Relaxed crystal structures

Ni7InAs2 (I4/mmm), relaxed in r2SCAN:
{"group": "I4/mmm", "cell": {"a": 3.738, "c": 18.533}, "sites": [["Ni", "2a", 0, 0, 0], ["Ni", "4d", 0, 0.5, 0.25], ["Ni", "8g", 0, 0.5, 0.0999], ["In", "2b", 0, 0, 0.5], ["As", "4e", 0, 0, 0.1726]]}

CaNi2Hg (Pmma), relaxed in r2SCAN:
{"group": "Pmma", "cell": {"a": 4.913, "b": 4.002, "c": 7.144}, "sites": [["Ca", "2e", 0.25, 0, 0.2976], ["Ni", "2b", 0, 0.5, 0], ["Ni", "2e", 0.25, 0, 0.9213], ["Hg", "2f", 0.25, 0.5, 0.6628]]}

NiRhGe2 (Pmc21), relaxed in r2SCAN:
{"group": "Pmc2_1", "cell": {"a": 3.37, "b": 6.106, "c": 5.529}, "sites": [["Ni", "2a", 0, 0.0514, 0], ["Rh", "2b", 0.5, 0.4401, 0.0053], ["Ge", "2a", 0, 0.3162, 0.3136], ["Ge", "2b", 0.5, 0.1665, 0.6901]]}
